Relaxed structures: ZnSnPAs

The amount of Pb in ZnSnPAs was varied, by putting it in place of one Sn atom in cells of 40 and 16 atoms. In each cell the atoms and the lattice relaxed.

ZnSnPAs (I212121), relaxed in GAM (VASP):
{"group": "I2_12_12_1", "cell": {"a": 5.843, "b": 5.878, "c": 11.772}, "sites": [["As", "4a", 0.2245, 0.5, 0.75], ["P", "4b", 0.25, 0.0092, 0.5], ["Sn", "4c", 0, 0.25, 0.1226], ["Zn", "4c", 0, 0.25, 0.6137]]}

ZnSnPAs (I212121), relaxed in r2SCAN+rVV10 (our DFT code):
{"group": "I2_12_12_1", "cell": {"a": 5.717, "b": 5.742, "c": 11.513}, "sites": [["As", "4a", 0.2202, 0.5, 0.75], ["P", "4b", 0.25, 0.0174, 0.5], ["Sn", "4c", 0, 0.25, 0.1237], ["Zn", "4c", 0, 0.25, 0.6163]]}

Pb substituting for Sn in ZnSnPAs (I212121), 10% Pb, relaxed in HSE06 (our DFT code):
{"group": "C2", "cell": {"a": 18.24, "b": 11.602, "c": 12.907, "beta": 134.81}, "sites": [["As", "4c", 0.0452, 0.5493, 0.2056], ["As", "4c", 0.0545, 0.051, 0.1938], ["As", "4c", 0.1449, 0.0502, 0.6047], ["As", "4c", 0.1593, 0.546, 0.5975], ["As", "4c", 0.2439, 0.5508, 0.0031], ["P", "4c", 0.0452, 0.2996, 0.6927], ["P", "4c", 0.0566, 0.8038, 0.7129], ["P", "4c", 0.1443, 0.799, 0.0925], ["P", "4c", 0.1553, 0.3009, 0.1074], ["P", "4c", 0.2457, 0.2994, 0.4922], ["Pb", "2b", 0, 0.6754, 0.5], ["Sn", "2a", 0, 0.4236, 0], ["Sn", "4c", 0.0999, 0.9247, 0.3991], ["Sn", "4c", 0.1006, 0.1768, 0.9006], ["Sn", "4c", 0.2, 0.6762, 0.3007], ["Sn", "4c", 0.2009, 0.4221, 0.8009], ["Zn", "2a", 0, 0.9166, 0], ["Zn", "2b", 0, 0.1833, 0.5], ["Zn", "4c", 0.099, 0.6835, 0.8999], ["Zn", "4c", 0.1002, 0.4147, 0.3994], ["Zn", "4c", 0.1992, 0.184, 0.2983], ["Zn", "4c", 0.2006, 0.9186, 0.8013]]}

Pb substituting for Sn in ZnSnPAs (I212121), 10% Pb, relaxed in PBEsol (our DFT code):
{"group": "C2", "cell": {"a": 18.086, "b": 11.547, "c": 12.8, "beta": 134.79}, "sites": [["As", "4c", 0.0438, 0.5492, 0.2072], ["As", "4c", 0.056, 0.051, 0.1923], ["As", "4c", 0.1435, 0.0502, 0.6062], ["As", "4c", 0.1612, 0.5458, 0.5962], ["As", "4c", 0.2423, 0.5509, 0.0043], ["P", "4c", 0.0429, 0.2996, 0.6891], ["P", "4c", 0.059, 0.804, 0.7167], ["P", "4c", 0.142, 0.7989, 0.0891], ["P", "4c", 0.1576, 0.301, 0.1107], ["P", "4c", 0.2434, 0.2993, 0.4887], ["Pb", "2b", 0, 0.6749, 0.5], ["Sn", "2a", 0, 0.4241, 0], ["Sn", "4c", 0.0999, 0.9252, 0.3991], ["Sn", "4c", 0.1006, 0.1763, 0.9006], ["Sn", "4c", 0.2001, 0.6757, 0.3008], ["Sn", "4c", 0.2009, 0.4225, 0.8008], ["Zn", "2a", 0, 0.9157, 0], ["Zn", "2b", 0, 0.1842, 0.5], ["Zn", "4c", 0.0989, 0.6845, 0.8998], ["Zn", "4c", 0.1003, 0.4136, 0.3994], ["Zn", "4c", 0.1992, 0.185, 0.2981], ["Zn", "4c", 0.2007, 0.9178, 0.8015]]}

Pb substituting for Sn in ZnSnPAs (I212121), 10% Pb, relaxed in r2SCAN (our DFT code):
{"group": "C2", "cell": {"a": 18.182, "b": 11.585, "c": 12.866, "beta": 134.83}, "sites": [["As", "4c", 0.0445, 0.5493, 0.2064], ["As", "4c", 0.0552, 0.051, 0.193], ["As", "4c", 0.1442, 0.0502, 0.6055], ["As", "4c", 0.1605, 0.5457, 0.597], ["As", "4c", 0.243, 0.5509, 0.0036], ["P", "4c", 0.0436, 0.2996, 0.6902], ["P", "4c", 0.0583, 0.8042, 0.7159], ["P", "4c", 0.1427, 0.799, 0.0902], ["P", "4c", 0.1569, 0.3009, 0.1097], ["P", "4c", 0.2441, 0.2992, 0.4897], ["Pb", "2b", 0, 0.6753, 0.5], ["Sn", "2a", 0, 0.4238, 0], ["Sn", "4c", 0.0999, 0.9249, 0.399], ["Sn", "4c", 0.1006, 0.1766, 0.9007], ["Sn", "4c", 0.2001, 0.676, 0.3008], ["Sn", "4c", 0.2009, 0.4223, 0.8009], ["Zn", "2a", 0, 0.9164, 0], ["Zn", "2b", 0, 0.1835, 0.5], ["Zn", "4c", 0.0989, 0.6838, 0.8999], ["Zn", "4c", 0.1003, 0.4143, 0.3995], ["Zn", "4c", 0.1992, 0.1842, 0.2981], ["Zn", "4c", 0.2007, 0.9184, 0.8015]]}

Pb substituting for Sn in ZnSnPAs (I212121), 10% Pb, relaxed in GAM (VASP):
{"group": "C2", "cell": {"a": 18.519, "b": 11.804, "c": 13.107, "beta": 134.78}, "sites": [["As", "4c", 0.0451, 0.5493, 0.2055], ["As", "4c", 0.0545, 0.0512, 0.1936], ["As", "4c", 0.1449, 0.0502, 0.6046], ["As", "4c", 0.1604, 0.5452, 0.5982], ["As", "4c", 0.2438, 0.5509, 0.0029], ["P", "4c", 0.0467, 0.2996, 0.6948], ["P", "4c", 0.0555, 0.8044, 0.712], ["P", "4c", 0.1456, 0.7988, 0.0946], ["P", "4c", 0.154, 0.301, 0.1055], ["P", "4c", 0.2472, 0.2993, 0.4944], ["Pb", "2b", 0, 0.6757, 0.5], ["Sn", "2a", 0, 0.4227, 0], ["Sn", "4c", 0.0997, 0.9239, 0.3987], ["Sn", "4c", 0.1007, 0.1778, 0.9008], ["Sn", "4c", 0.2, 0.6769, 0.3007], ["Sn", "4c", 0.2011, 0.421, 0.8011], ["Zn", "2a", 0, 0.9137, 0], ["Zn", "2b", 0, 0.186, 0.5], ["Zn", "4c", 0.0991, 0.6868, 0.9], ["Zn", "4c", 0.1003, 0.4117, 0.3995], ["Zn", "4c", 0.1991, 0.1871, 0.2983], ["Zn", "4c", 0.2005, 0.9159, 0.8015]]}

Pb substituting for Sn in ZnSnPAs (I212121), 10% Pb, relaxed in r2SCAN+rVV10 (our DFT code):
{"group": "C2", "cell": {"a": 18.108, "b": 11.54, "c": 12.814, "beta": 134.82}, "sites": [["As", "4c", 0.0444, 0.5493, 0.2066], ["As", "4c", 0.0553, 0.051, 0.1928], ["As", "4c", 0.144, 0.0502, 0.6057], ["As", "4c", 0.1606, 0.5457, 0.5968], ["As", "4c", 0.2428, 0.551, 0.0038], ["P", "4c", 0.0434, 0.2996, 0.6899], ["P", "4c", 0.0585, 0.8041, 0.7162], ["P", "4c", 0.1425, 0.799, 0.0899], ["P", "4c", 0.1571, 0.3009, 0.11], ["P", "4c", 0.2439, 0.2992, 0.4894], ["Pb", "2b", 0, 0.6752, 0.5], ["Sn", "2a", 0, 0.4239, 0], ["Sn", "4c", 0.0999, 0.925, 0.3991], ["Sn", "4c", 0.1007, 0.1765, 0.9007], ["Sn", "4c", 0.2001, 0.6759, 0.3008], ["Sn", "4c", 0.2009, 0.4224, 0.8009], ["Zn", "2a", 0, 0.9163, 0], ["Zn", "2b", 0, 0.1836, 0.5], ["Zn", "4c", 0.0989, 0.6839, 0.8998], ["Zn", "4c", 0.1003, 0.4142, 0.3994], ["Zn", "4c", 0.1992, 0.1843, 0.2981], ["Zn", "4c", 0.2007, 0.9184, 0.8015]]}

Pb substituting for Sn in ZnSnPAs (I212121), 25% Pb, relaxed in HSE06 (our DFT code) (doubtful):
16
Lattice="2.8868 2.9022 -5.8215 2.8868 2.9022 5.8215 5.7782 -5.8089 0" pbc="T T T"
As 7.369 0 -2.924
As 4.146 2.86 -2.867
Sn 5.773 -4.337 -1.437
Zn 2.895 -1.468 -1.358
Zn 8.658 -1.44 -1.358
Sn 5.78 1.429 -1.437
P 7.19 -2.791 -0.026
P 4.363 -0.117 -0.026
P 10.11 -0.069 -0.005
P 7.216 2.966 -0.005
Zn 5.774 4.353 1.344
Zn 5.776 -1.454 1.356
Sn 8.663 1.448 1.435
Pb 2.887 1.451 1.456
As 7.071 -0.006 2.897
As 4.515 2.943 2.955

Pb substituting for Sn in ZnSnPAs (I212121), 25% Pb, relaxed in PBEsol (our DFT code):
16
Lattice="2.8641 2.8766 -5.7963 2.8641 2.8766 5.7963 5.7355 -5.7606 0" pbc="T T T"
As 7.352 -0.003 -2.912
As 4.065 2.828 -2.851
Sn 5.734 -4.298 -1.435
Sn 5.731 1.412 -1.435
Zn 2.875 -1.455 -1.343
Zn 8.59 -1.43 -1.343
P 7.135 -2.73 -0.023
P 4.331 -0.156 -0.023
P 10.034 -0.104 -0.01
P 7.16 2.972 -0.01
Zn 5.733 -1.443 1.345
Zn 5.729 4.314 1.321
Sn 8.597 1.434 1.43
Pb 2.865 1.437 1.459
As 6.978 -0.006 2.885
As 4.529 2.923 2.945

Pb substituting for Sn in ZnSnPAs (I212121), 25% Pb, relaxed in r2SCAN (our DFT code):
16
Lattice="2.8792 2.8919 -5.8116 2.8792 2.8919 5.8116 5.7632 -5.7885 0" pbc="T T T"
As 7.37 0 -2.92
As 4.11 2.847 -2.858
Sn 5.758 -4.321 -1.436
Zn 2.888 -1.463 -1.354
Zn 8.634 -1.434 -1.354
Sn 5.764 1.423 -1.436
P 7.168 -2.753 -0.029
P 4.355 -0.145 -0.029
P 10.084 -0.093 -0.005
P 7.197 2.979 -0.005
Zn 5.759 4.337 1.34
Zn 5.761 -1.449 1.353
Sn 8.641 1.443 1.433
Pb 2.88 1.445 1.455
As 7.032 -0.006 2.892
As 4.528 2.936 2.953

Pb substituting for Sn in ZnSnPAs (I212121), 25% Pb, relaxed in GAM (VASP):
16
Lattice="2.9314 2.9497 -5.9291 2.9314 2.9497 5.9291 5.8725 -5.909 0" pbc="T T T"
As 7.487 0 -2.982
As 4.2 2.893 -2.908
Sn 5.865 -4.407 -1.451
Sn 5.873 1.446 -1.451
Zn 2.952 -1.492 -1.35
Zn 8.786 -1.47 -1.35
P 7.298 -2.856 -0.029
P 4.44 -0.106 -0.029
P 10.268 -0.054 -0.009
P 7.333 2.992 -0.009
Zn 5.869 -1.481 1.337
Zn 5.864 4.423 1.326
Sn 8.8 1.469 1.45
Pb 2.933 1.474 1.487
As 7.182 -0.012 2.947
As 4.597 3.004 3.021

Pb substituting for Sn in ZnSnPAs (I212121), 25% Pb, relaxed in r2SCAN+rVV10 (our DFT code):
16
Lattice="2.8671 2.8807 -5.7892 2.8671 2.8807 5.7892 5.7388 -5.7659 0" pbc="T T T"
As 7.343 0 -2.908
As 4.088 2.836 -2.848
Sn 5.735 -4.304 -1.432
Sn 5.739 1.418 -1.432
Zn 2.876 -1.458 -1.348
Zn 8.598 -1.429 -1.348
P 7.138 -2.739 -0.027
P 4.336 -0.147 -0.027
P 10.042 -0.095 -0.006
P 7.167 2.97 -0.006
Zn 5.737 -1.443 1.348
Zn 5.735 4.321 1.331
Sn 8.604 1.438 1.429
Pb 2.868 1.44 1.452
As 6.998 -0.006 2.881
As 4.515 2.925 2.941
